Relaxed structures from a DFT study of N on O's site in amorphous InGaZnO4

They can include metastable forms and reference structures, such as a clean host or a free molecule. Learned potentials proposed many of the starting structures, and made any amorphous part.

A periodic cell (Ga24In24NO95Zn24, charge +1), relaxed in r2SCAN:
168
Lattice="12.9229 0 0 0 12.9229 0 0 0 12.9229" pbc="T T T"
O 5.772 0.884 0.127
Ga 11.21 1.979 0.066
O 9.635 2.922 0.052
O 8.528 8.367 0.127
Ga 12.788 10.723 0.307
In 3.757 0.531 0.677
O 1.538 4.039 0.656
O 11.283 9.822 0.747
O 8.806 5.582 0.825
O 10.897 0.196 0.915
Ga 9.748 7.155 0.994
O 6.463 10.65 0.955
Ga 6.953 5.684 1.08
In 6.717 8.63 1.147
Ga 3.336 4.183 1.157
O 4.636 8.296 1.249
O 3.412 11.142 1.308
O 8.096 0.065 1.35
Ga 0.086 0.686 1.668
O 12.046 2.359 1.711
O 6.824 3.937 1.699
O 0.354 11.762 1.671
Ga 1.755 6.955 1.837
O 2.001 0.908 1.923
Zn 6.591 1.1 1.896
In 9.168 3.811 1.939
In 12.786 4.369 1.957
O 3.237 5.886 2.148
Ga 5.136 11.139 2.075
Ga 9.633 12.917 2.283
O 6.867 6.961 2.501
O 4.964 12.91 2.485
O 10.341 7.71 2.606
Zn 10.882 9.619 2.643
Zn 2.104 11.838 2.567
O 2.2 8.556 2.672
O 3.601 3.299 2.776
O 0.349 6.285 2.818
Ga 4.022 8.462 2.94
O 10.907 4.49 2.954
O 10.254 11.478 3.247
O 9.54 1.531 3.377
O 5.01 9.96 3.452
O 12.686 0.727 3.596
Ga 6.669 3.681 3.604
O 6.519 1.837 3.734
In 2.063 2.173 3.734
Zn 3.756 5.008 3.807
Zn 11.042 6.32 3.799
In 11.421 2.407 3.882
O 0.455 3.461 3.882
O 8.416 4.211 3.912
O 12.251 9.785 4.103
Ga 6.243 6.668 4.245
Zn 1.289 9.382 4.178
O 1.663 11.282 4.295
Zn 5.04 0.635 4.362
O 5.617 4.937 4.352
O 4.556 7.474 4.382
In 12.424 11.893 4.593
Zn 0.924 6.31 4.749
O 8.016 9.825 4.658
O 3.225 0.978 4.845
Zn 8.153 1.359 4.844
Zn 9.223 11.306 4.885
Zn 6.063 10.228 5.033
O 2.69 5.52 5.357
O 10.286 7.572 5.399
O 12.169 5.678 5.471
O 1.487 8.021 5.57
Ga 8.612 8.367 5.603
O 5.092 12.036 5.591
Zn 9.211 3.971 5.661
O 7.176 7.221 5.69
Zn 11.623 8.914 5.664
O 11 2.937 5.891
Zn 12.854 3.897 5.928
Zn 3.358 7.384 5.887
O 8.143 12.625 5.91
In 2.745 12.218 5.961
O 10.831 11.797 6.067
O 7.813 2.729 6.18
O 1.719 2.989 6.305
O 0.627 12.774 6.398
Ga 2.828 4.372 6.797
Zn 10.907 6.216 6.843
O 5.926 9.857 6.939
O 2.51 10.408 6.908
Zn 6.467 12.01 6.95
O 4.494 3.749 7.269
Zn 1.233 9.052 7.267
O 12.278 9.602 7.308
O 9.627 4.819 7.448
O 8.679 8.762 7.42
Zn 4.139 9.879 7.643
In 0.994 1.589 7.736
O 4.077 7.77 7.656
In 9.393 12.474 7.652
In 6.623 8.106 7.798
In 12.342 11.699 7.755
O 2.931 0.591 7.856
Ga 7.61 2.213 7.886
O 6.251 0.947 7.984
O 12.787 3.554 8.043
In 10.845 2.858 8.152
O 2.256 5.402 8.244
In 4.423 1.959 8.328
O 11.297 7.204 8.403
O 12.032 0.894 8.526
O 9.239 1.497 8.467
Zn 5.647 4.682 8.545
O 6.848 6.205 8.543
In 10.383 9.116 8.59
O 7.608 11.75 8.655
Ga 8.429 5.188 8.846
Ga 2.933 7.02 8.892
O 10.532 11.231 8.858
O 1.405 8.088 9.016
N 7.288 3.643 9.124
Zn 0.75 4.659 9.267
O 4.169 10.887 9.309
O 0.857 11.688 9.45
Ga 12.653 7.496 9.589
In 2.888 12.513 9.804
Ga 6.451 12.805 9.76
O 6.292 8.639 9.918
O 4.567 3.517 9.99
O 4.765 0.751 10.098
O 1.532 1.456 10.062
O 10.384 3.634 10.104
Zn 8.174 10.661 10.196
O 9.053 8.944 10.276
O 8.943 6.002 10.409
O 11.899 9 10.359
In 12.638 0.385 10.512
O 12.746 5.922 10.521
O 3.75 6.518 10.456
Ga 5.198 9.99 10.526
Zn 0.45 10.196 10.547
O 7.243 3.476 10.611
In 8.999 2.264 10.9
Ga 3.634 4.733 10.942
O 7.481 0.847 10.971
O 1.803 4.328 10.953
O 6.4 11.318 11.013
In 7.656 7.477 11.058
O 10.652 0.982 11.309
In 10.692 5.317 11.383
In 5.609 2.206 11.459
O 4.013 9.29 11.747
O 12.057 11.582 11.696
In 10.333 9.176 11.931
O 9.082 11.15 11.937
O 2.925 12.297 11.912
In 1.692 2.454 11.958
Ga 0.788 5.443 12.194
Ga 10.407 12.289 12.228
O 1.233 9.894 12.324
O 10.829 7.15 12.427
O 0.07 1.315 12.514
In 4.029 7.218 12.502
Ga 2.929 10.545 12.544
O 6.329 6.825 12.619
O 3.624 2.459 12.685
O 4.22 5.047 12.665
Zn 7.254 12.124 12.699
O 12.125 4.641 12.788
O 1.758 6.87 12.895

A periodic cell (Ga24In24NO95Zn24, charge +1), relaxed in HSE06:
168
Lattice="12.9229 0 0 0 12.9229 0 0 0 12.9229" pbc="T T T"
O 5.753 0.907 0.12
Ga 11.206 1.967 0.076
O 9.635 2.912 0.076
O 8.521 8.373 0.128
Ga 12.798 10.723 0.281
In 3.752 0.533 0.664
O 1.522 4.044 0.659
O 11.303 9.816 0.72
O 8.815 5.598 0.834
O 10.894 0.191 0.912
Ga 9.753 7.169 0.985
O 6.454 10.633 0.964
Ga 6.966 5.696 1.083
In 6.711 8.623 1.142
Ga 3.312 4.204 1.165
O 8.092 0.068 1.337
O 4.641 8.267 1.25
O 3.409 11.134 1.303
O 0.368 11.766 1.634
Ga 0.081 0.677 1.676
O 12.052 2.349 1.709
O 6.845 3.953 1.696
Ga 1.745 6.953 1.844
O 1.998 0.907 1.923
Zn 6.584 1.093 1.885
In 9.178 3.838 1.935
In 12.783 4.354 1.962
Ga 5.124 11.128 2.074
O 3.222 5.887 2.161
Ga 9.624 12.909 2.275
O 6.874 6.972 2.5
O 4.954 12.902 2.467
O 10.367 7.712 2.587
Zn 10.883 9.636 2.625
Zn 2.097 11.836 2.558
O 2.202 8.548 2.676
O 3.586 3.312 2.772
O 0.352 6.264 2.826
Ga 4.023 8.451 2.936
O 10.916 4.477 2.95
O 10.195 11.448 3.213
O 9.549 1.498 3.39
O 5.005 9.95 3.448
O 12.642 0.693 3.584
Ga 6.684 3.677 3.591
O 6.511 1.837 3.724
In 2.077 2.17 3.709
Zn 3.769 5.015 3.815
Zn 11.07 6.324 3.784
In 11.414 2.387 3.877
O 0.452 3.417 3.877
O 8.432 4.177 3.904
O 12.251 9.816 4.104
Ga 6.249 6.67 4.241
Zn 1.286 9.389 4.171
Zn 5.025 0.627 4.349
O 5.637 4.937 4.331
O 1.668 11.293 4.297
O 4.557 7.461 4.374
In 12.452 11.898 4.633
O 8.014 9.825 4.686
O 3.209 0.978 4.844
Zn 8.147 1.366 4.841
Zn 0.928 6.307 4.767
Zn 9.218 11.314 4.872
Zn 6.056 10.218 5.039
O 2.693 5.507 5.371
O 10.296 7.589 5.396
O 12.172 5.67 5.477
O 1.489 8.029 5.566
Ga 8.615 8.364 5.606
O 5.094 12.036 5.592
Zn 9.217 3.951 5.671
O 7.182 7.224 5.678
Zn 11.621 8.943 5.663
O 11.003 2.923 5.885
Zn 12.838 3.877 5.93
Zn 3.359 7.378 5.886
O 8.151 12.629 5.911
In 2.743 12.224 5.966
O 10.84 11.805 6.063
O 7.807 2.73 6.184
O 1.699 2.992 6.344
O 0.63 12.77 6.418
Ga 2.816 4.367 6.813
Zn 10.902 6.225 6.84
O 5.924 9.841 6.949
O 2.526 10.421 6.903
Zn 6.474 12.027 6.945
O 4.474 3.735 7.29
Zn 1.242 9.065 7.262
O 12.287 9.624 7.308
O 8.69 8.745 7.425
O 9.632 4.817 7.46
In 9.394 12.482 7.637
O 4.045 7.771 7.663
Zn 4.139 9.87 7.664
In 0.991 1.584 7.755
In 6.649 8.112 7.806
In 12.336 11.706 7.769
O 2.931 0.601 7.871
Ga 7.617 2.221 7.89
O 6.256 0.961 7.992
O 12.767 3.537 8.07
In 10.836 2.864 8.17
In 4.429 1.951 8.333
O 2.248 5.401 8.255
O 9.252 1.499 8.436
O 11.303 7.226 8.393
O 12.043 0.886 8.542
Zn 5.651 4.674 8.539
O 6.848 6.198 8.496
In 10.383 9.119 8.59
O 7.616 11.768 8.651
Ga 8.419 5.192 8.844
O 10.516 11.227 8.832
Ga 2.918 7.018 8.9
O 1.395 8.088 9.016
N 7.291 3.64 9.137
Zn 0.742 4.659 9.271
O 4.154 10.871 9.335
O 0.862 11.698 9.45
Ga 12.646 7.505 9.587
In 2.894 12.512 9.806
Ga 6.469 12.813 9.765
O 6.307 8.628 9.926
O 4.565 3.516 10.01
O 4.776 0.747 10.089
O 1.533 1.452 10.075
O 10.364 3.636 10.12
Zn 8.196 10.678 10.188
O 9.062 8.952 10.277
O 8.93 6.006 10.407
O 11.898 9.009 10.355
In 12.647 0.393 10.518
O 12.738 5.932 10.517
O 3.729 6.514 10.466
Ga 5.214 9.984 10.529
Zn 0.461 10.194 10.532
O 7.24 3.455 10.591
In 8.994 2.278 10.941
O 7.488 0.857 10.973
O 1.791 4.331 10.966
Ga 3.622 4.73 10.953
O 6.415 11.315 11.002
In 7.675 7.491 11.077
O 10.648 0.992 11.315
In 5.599 2.199 11.448
In 10.696 5.332 11.368
O 12.065 11.599 11.686
O 4.04 9.288 11.762
In 10.337 9.181 11.923
O 9.102 11.152 11.932
O 2.952 12.292 11.908
In 1.683 2.462 11.959
Ga 0.778 5.452 12.2
Ga 10.419 12.295 12.222
O 1.248 9.906 12.303
O 10.803 7.159 12.401
O 0.063 1.333 12.503
In 4.028 7.216 12.5
Ga 2.944 10.544 12.536
O 6.339 6.822 12.618
O 3.6 2.451 12.677
O 4.199 5.054 12.673
Zn 7.264 12.098 12.705
O 12.113 4.678 12.798
O 1.752 6.868 12.906

A periodic cell (Ga24In24NO95Zn24, net moment 1 μB), relaxed in r2SCAN:
168
Lattice="12.9229 0 0 0 12.9229 0 0 0 12.9229" pbc="T T T"
O 5.812 0.756 0.084
Ga 11.21 1.933 0.083
O 8.507 8.337 0.073
O 9.681 2.918 0.169
Ga 7.007 5.032 0.193
Ga 12.716 10.795 0.269
O 8.822 5.51 0.622
In 3.798 0.469 0.669
O 1.56 4.016 0.664
O 11.232 9.879 0.727
O 10.86 0.163 0.87
Ga 9.665 7.116 0.971
O 6.436 10.441 0.986
Ga 3.346 4.183 1.199
In 6.778 8.389 1.249
O 4.691 8.144 1.305
O 3.401 11.098 1.295
O 8.067 12.868 1.406
O 0.363 11.777 1.647
Ga 0.14 0.698 1.687
O 12.08 2.335 1.71
O 6.896 3.825 1.666
Zn 6.602 1.109 1.841
Ga 1.753 6.952 1.838
O 2.041 0.899 1.93
In 9.154 3.908 1.968
In 12.799 4.361 1.957
Ga 5.132 11.048 2.071
O 3.201 5.858 2.186
Ga 9.646 12.865 2.268
O 4.985 12.834 2.465
O 10.361 7.663 2.553
Zn 10.892 9.561 2.615
Zn 2.118 11.81 2.562
O 2.218 8.541 2.67
O 3.642 3.301 2.804
O 0.347 6.285 2.818
O 7.211 7.175 2.808
O 10.931 4.491 2.951
Ga 4.036 8.402 2.97
O 10.278 11.428 3.237
O 9.573 1.459 3.377
O 4.887 9.962 3.506
O 12.699 0.714 3.601
Ga 6.692 3.688 3.566
O 6.508 1.827 3.675
In 2.089 2.188 3.735
Zn 3.816 5.033 3.837
Zn 11.063 6.332 3.788
In 11.421 2.391 3.871
O 0.467 3.454 3.875
O 8.434 4.233 3.916
O 12.266 9.743 4.077
Zn 1.307 9.37 4.177
Zn 5.046 0.614 4.322
O 5.669 4.946 4.347
Ga 6.322 6.684 4.289
O 1.652 11.279 4.292
O 4.582 7.432 4.416
In 12.409 11.864 4.557
Zn 0.95 6.318 4.746
O 7.962 9.795 4.682
O 3.239 0.99 4.845
Zn 8.144 1.29 4.76
Zn 9.193 11.254 4.836
Zn 6.021 10.214 5.033
O 2.702 5.525 5.369
O 10.267 7.595 5.394
O 12.185 5.705 5.458
O 1.532 8.024 5.575
Ga 8.571 8.342 5.621
O 5.057 12.028 5.574
Zn 9.217 3.946 5.661
Zn 11.569 8.974 5.665
O 11.024 2.95 5.871
Zn 12.837 3.911 5.927
O 7.149 7.182 5.854
Zn 3.391 7.383 5.916
O 8.106 12.564 5.857
O 7.793 2.689 6.025
O 10.829 11.708 6.029
In 2.745 12.229 5.957
O 1.703 3.027 6.329
O 0.617 12.786 6.385
Ga 2.828 4.398 6.819
Zn 10.919 6.239 6.824
O 2.504 10.43 6.929
Zn 6.429 12.002 6.941
O 5.901 9.875 6.955
O 4.496 3.819 7.321
Zn 1.238 9.054 7.255
O 12.29 9.602 7.308
O 9.655 4.845 7.423
O 8.678 8.816 7.428
In 9.367 12.398 7.59
In 0.985 1.603 7.728
Ga 7.626 2.141 7.728
O 4.095 7.774 7.694
Zn 4.127 9.898 7.683
In 12.343 11.708 7.74
O 2.923 0.636 7.848
In 6.616 8.122 7.821
O 6.206 0.948 7.905
O 12.748 3.561 8.076
O 9.268 1.444 8.213
In 10.814 2.83 8.173
In 4.431 2.006 8.338
O 2.231 5.429 8.258
O 11.307 7.205 8.403
O 12.033 0.908 8.52
Zn 5.715 4.715 8.622
In 10.388 9.12 8.595
O 7.573 11.791 8.668
N 7.371 3.664 8.775
O 6.903 6.301 8.807
O 10.541 11.236 8.834
Ga 8.53 5.175 8.898
Ga 2.93 7.03 8.915
O 1.412 8.107 9.023
Zn 0.75 4.652 9.279
O 4.113 10.908 9.345
O 0.838 11.727 9.446
Ga 12.661 7.508 9.588
Ga 6.431 12.909 9.738
In 2.869 12.565 9.804
O 6.321 8.823 9.915
O 4.661 3.567 10.015
O 4.722 0.803 10.093
O 1.514 1.484 10.071
O 10.252 3.716 10.091
Zn 8.071 10.621 10.161
O 9.047 8.955 10.262
O 9.005 6.036 10.441
O 11.884 9.001 10.357
In 12.592 0.43 10.502
O 12.775 5.937 10.53
O 3.754 6.522 10.478
Zn 0.398 10.237 10.522
Ga 5.172 10.095 10.585
O 7.354 1.288 10.653
In 7.6 7.474 10.944
O 1.836 4.318 10.961
Ga 3.663 4.734 10.96
O 6.378 11.454 11.037
In 8.831 2.598 11.139
O 10.557 1.086 11.297
In 10.728 5.381 11.43
In 5.604 2.269 11.564
O 11.978 11.623 11.646
O 7.09 3.776 11.772
O 4.016 9.304 11.788
In 10.291 9.168 11.94
O 9.008 11.179 11.9
O 2.899 12.295 11.914
In 1.714 2.436 11.98
Ga 10.315 12.353 12.143
Ga 0.825 5.44 12.194
O 1.164 9.93 12.304
O 0.069 1.303 12.502
O 6.348 6.715 12.499
In 4.073 7.207 12.508
O 10.876 7.186 12.483
Ga 2.869 10.54 12.535
O 3.645 2.421 12.72
O 4.25 5.016 12.696
O 12.165 4.64 12.782
Zn 7.237 11.891 12.835
O 1.794 6.862 12.897

A periodic cell (Ga24In24NO95Zn24, net moment 1 μB), relaxed in HSE06:
168
Lattice="12.9229 0 0 0 12.9229 0 0 0 12.9229" pbc="T T T"
O 5.785 0.784 0.083
Ga 11.206 1.925 0.09
O 8.501 8.338 0.073
O 9.679 2.906 0.195
Ga 7.02 5.033 0.19
Ga 12.734 10.784 0.248
O 8.829 5.518 0.622
In 3.791 0.476 0.657
O 1.546 4.024 0.665
O 11.256 9.864 0.701
O 10.872 0.155 0.878
Ga 9.672 7.123 0.958
O 6.437 10.429 1.006
Ga 3.326 4.202 1.199
O 4.701 8.119 1.301
In 6.779 8.383 1.253
O 3.401 11.093 1.289
O 8.076 12.884 1.373
O 0.382 11.775 1.61
Ga 0.125 0.682 1.692
O 12.086 2.325 1.707
O 6.916 3.849 1.67
Zn 6.598 1.095 1.832
Ga 1.749 6.945 1.841
O 2.031 0.896 1.927
In 9.161 3.932 1.964
In 12.797 4.346 1.958
Ga 5.121 11.04 2.071
O 3.194 5.86 2.194
Ga 9.641 12.855 2.261
O 10.381 7.66 2.532
O 4.975 12.826 2.451
Zn 10.891 9.572 2.6
Zn 2.113 11.811 2.554
O 2.222 8.53 2.671
O 3.627 3.311 2.795
O 0.354 6.264 2.821
O 7.211 7.204 2.823
O 10.939 4.478 2.944
Ga 4.04 8.388 2.962
O 10.212 11.391 3.204
O 9.583 1.423 3.391
O 4.887 9.947 3.498
O 12.651 0.676 3.585
Ga 6.709 3.683 3.559
O 6.502 1.827 3.665
In 2.101 2.184 3.704
Zn 3.828 5.036 3.841
Zn 11.086 6.33 3.771
In 11.416 2.371 3.864
O 0.466 3.411 3.866
O 8.452 4.203 3.91
O 12.267 9.774 4.078
Zn 1.304 9.375 4.166
Zn 5.03 0.61 4.31
O 5.688 4.946 4.33
Ga 6.324 6.688 4.292
O 1.659 11.287 4.294
O 4.579 7.42 4.409
In 12.441 11.869 4.604
O 7.956 9.798 4.713
O 3.22 0.989 4.84
Zn 8.141 1.293 4.756
Zn 0.954 6.315 4.759
Zn 9.187 11.26 4.83
Zn 6.01 10.208 5.04
O 2.704 5.51 5.379
O 10.273 7.613 5.392
O 12.187 5.697 5.46
O 1.532 8.03 5.569
Ga 8.573 8.341 5.624
O 5.056 12.032 5.575
Zn 9.228 3.922 5.669
Zn 11.566 9.002 5.663
O 11.027 2.932 5.859
Zn 12.82 3.89 5.926
O 7.148 7.191 5.853
Zn 3.388 7.375 5.912
O 8.113 12.566 5.867
O 7.789 2.686 6.026
O 10.836 11.716 6.025
In 2.747 12.235 5.961
O 1.679 3.029 6.367
O 0.618 12.78 6.405
Ga 2.813 4.391 6.832
Zn 10.915 6.248 6.819
O 2.519 10.443 6.923
Zn 6.433 12.014 6.941
O 5.899 9.871 6.97
Zn 1.244 9.068 7.248
O 4.471 3.803 7.339
O 12.298 9.626 7.305
O 9.662 4.845 7.433
O 8.688 8.799 7.434
In 9.369 12.409 7.581
In 0.981 1.597 7.748
Ga 7.628 2.14 7.725
O 4.064 7.777 7.698
Zn 4.124 9.892 7.705
In 6.639 8.136 7.826
In 12.339 11.715 7.757
O 2.921 0.646 7.861
O 6.207 0.956 7.912
O 12.726 3.545 8.102
O 9.277 1.452 8.189
In 10.806 2.836 8.202
In 4.436 1.999 8.346
O 2.223 5.429 8.266
O 11.314 7.23 8.389
O 12.04 0.902 8.539
Zn 5.699 4.717 8.619
In 10.388 9.125 8.595
O 7.585 11.813 8.675
N 7.367 3.673 8.756
O 6.895 6.303 8.773
O 10.527 11.233 8.809
Ga 8.509 5.196 8.877
Ga 2.914 7.031 8.92
O 1.401 8.11 9.021
Zn 0.74 4.655 9.281
O 4.108 10.901 9.37
O 0.843 11.736 9.447
Ga 12.654 7.518 9.586
In 2.876 12.568 9.809
Ga 6.446 12.92 9.751
O 6.333 8.812 9.924
O 4.655 3.572 10.029
O 4.731 0.803 10.089
O 1.518 1.48 10.082
O 10.245 3.703 10.125
Zn 8.096 10.64 10.16
O 9.055 8.962 10.264
O 8.996 6.038 10.427
O 11.882 9.011 10.352
In 12.605 0.435 10.511
O 12.764 5.947 10.525
O 3.733 6.521 10.484
Zn 0.412 10.234 10.509
O 7.354 1.313 10.647
Ga 5.191 10.092 10.588
O 1.821 4.322 10.97
Ga 3.648 4.734 10.966
In 7.618 7.484 10.958
O 6.396 11.451 11.038
In 8.827 2.6 11.179
O 10.552 1.083 11.314
In 10.729 5.388 11.411
In 5.598 2.274 11.561
O 11.994 11.636 11.641
O 7.088 3.768 11.786
O 4.041 9.305 11.799
In 10.295 9.168 11.932
O 9.036 11.174 11.903
O 2.92 12.292 11.911
In 1.704 2.447 11.978
Ga 10.336 12.351 12.149
Ga 0.813 5.449 12.197
O 1.184 9.935 12.284
O 0.062 1.325 12.487
O 6.358 6.707 12.49
In 4.078 7.206 12.502
O 10.851 7.189 12.452
Ga 2.886 10.54 12.528
O 3.621 2.42 12.71
O 4.228 5.026 12.698
O 12.153 4.673 12.79
Zn 7.262 11.851 12.845
O 1.789 6.859 12.905

A periodic cell (Ga24In24NO95Zn24, charge -1), relaxed in r2SCAN:
168
Lattice="12.9229 0 0 0 12.9229 0 0 0 12.9229" pbc="T T T"
O 9.663 3.012 0.024
O 5.777 0.696 0.142
O 8.517 8.337 0.084
Ga 6.916 5.038 0.272
Ga 12.708 10.805 0.275
In 3.774 0.46 0.711
O 1.589 4.003 0.681
O 8.723 5.535 0.682
O 11.265 9.832 0.732
O 10.794 0.179 0.801
Ga 9.65 7.09 0.973
O 6.421 10.448 0.989
Ga 3.369 4.152 1.225
In 6.784 8.4 1.242
O 4.698 8.139 1.333
O 3.394 11.093 1.314
O 8.021 12.827 1.462
Ga 0.117 0.741 1.635
O 0.326 11.81 1.649
O 12.004 2.344 1.661
O 6.864 3.793 1.721
O 2.019 0.91 1.934
Zn 6.582 1.098 1.884
In 9.157 3.89 1.908
In 12.8 4.353 1.93
Ga 1.792 6.933 1.858
Ga 5.132 11.053 2.091
O 3.225 5.828 2.217
Ga 9.641 12.856 2.236
O 10.374 7.642 2.547
O 4.956 12.828 2.517
Zn 10.92 9.53 2.615
Zn 2.089 11.82 2.553
O 2.239 8.525 2.689
O 3.655 3.271 2.834
O 0.373 6.273 2.822
O 7.21 7.187 2.808
O 10.935 4.503 2.913
Ga 4.056 8.409 3
O 10.287 11.419 3.203
O 9.58 1.429 3.375
O 4.88 9.981 3.538
O 12.696 0.74 3.575
Ga 6.739 3.667 3.619
O 6.519 1.807 3.72
In 2.082 2.179 3.759
In 11.406 2.413 3.84
Zn 11.138 6.35 3.765
O 0.467 3.453 3.852
O 8.489 4.203 3.891
Zn 3.863 5.002 3.855
O 12.296 9.747 4.052
Zn 1.308 9.346 4.191
Ga 6.355 6.683 4.3
O 1.667 11.263 4.284
Zn 5.057 0.62 4.362
O 5.712 4.94 4.38
O 4.623 7.436 4.434
In 12.434 11.872 4.5
O 7.94 9.785 4.692
O 3.234 0.961 4.847
Zn 8.179 1.287 4.786
Zn 1.003 6.303 4.752
Zn 9.175 11.241 4.774
Zn 6.018 10.224 5.066
O 2.761 5.5 5.394
O 12.213 5.714 5.424
O 10.314 7.722 5.412
O 1.605 7.997 5.569
O 5.086 12.045 5.629
Zn 9.266 3.963 5.651
Ga 8.584 8.358 5.654
Zn 11.441 9.272 5.704
O 11.071 2.942 5.856
Zn 12.869 3.912 5.91
O 7.182 7.171 5.87
Zn 3.446 7.353 5.936
O 8.156 12.539 5.856
O 7.822 2.714 6.009
O 10.868 11.482 5.984
In 2.759 12.202 5.953
O 1.768 3.017 6.291
O 0.626 12.774 6.357
Ga 2.925 4.355 6.834
Zn 10.974 6.33 6.778
O 2.517 10.411 6.923
O 5.912 9.871 6.983
Zn 6.469 12.027 6.979
Zn 1.266 9.004 7.236
O 9.721 4.92 7.344
O 4.588 3.77 7.36
O 12.352 9.591 7.366
O 8.678 8.823 7.464
In 9.393 12.361 7.591
In 1.034 1.599 7.698
Ga 7.707 2.253 7.747
O 4.147 7.759 7.712
Zn 4.134 9.892 7.699
In 6.602 8.097 7.834
In 12.408 11.689 7.752
O 2.954 0.612 7.856
O 6.319 0.98 7.955
O 12.823 3.553 8.039
O 9.342 1.425 8.118
In 10.884 2.813 8.181
O 2.304 5.385 8.265
In 4.492 1.955 8.353
O 11.34 7.197 8.42
O 12.1 0.893 8.489
In 10.414 9.103 8.617
O 7.615 11.767 8.688
Zn 5.893 4.533 8.778
Ga 8.544 5.189 8.777
O 6.92 6.283 8.821
O 10.589 11.228 8.825
Ga 2.987 6.988 8.924
N 7.606 3.579 9.029
O 1.47 8.067 9.004
Zn 0.801 4.634 9.279
O 4.075 10.855 9.378
O 0.87 11.728 9.466
Ga 12.713 7.514 9.579
Ga 6.537 0.005 9.781
In 2.896 12.557 9.828
O 6.354 8.812 9.938
O 4.779 0.758 10.102
O 1.547 1.481 10.087
O 4.671 3.501 10.058
O 10.489 3.649 10.118
Zn 8.037 10.537 10.174
O 9.07 8.9 10.27
O 9.038 5.948 10.406
O 11.915 8.983 10.376
In 12.614 0.44 10.501
O 12.849 5.944 10.519
O 3.793 6.497 10.501
Zn 0.39 10.256 10.549
Ga 5.179 10.074 10.599
O 7.442 1.155 10.884
In 8.671 2.835 10.9
In 7.629 7.39 10.924
O 1.884 4.313 10.977
Ga 3.721 4.709 10.993
O 6.386 11.424 11.04
O 10.622 1.065 11.216
In 10.801 5.356 11.374
In 5.623 2.201 11.62
O 11.988 11.606 11.64
O 4.026 9.295 11.813
O 6.968 3.793 11.868
O 9.019 11.143 11.888
O 2.904 12.293 11.934
In 1.728 2.434 11.993
In 10.294 9.148 11.955
Ga 10.297 12.364 12.05
Ga 0.88 5.45 12.191
O 1.17 9.936 12.328
O 0.08 1.306 12.521
O 6.338 6.741 12.507
O 10.845 7.143 12.47
In 4.093 7.209 12.524
Ga 2.878 10.535 12.549
O 4.281 5.011 12.739
O 3.656 2.41 12.752
O 12.221 4.682 12.78
Zn 7.229 11.919 12.827
Ga 11.139 1.944 12.911
O 1.842 6.863 12.915
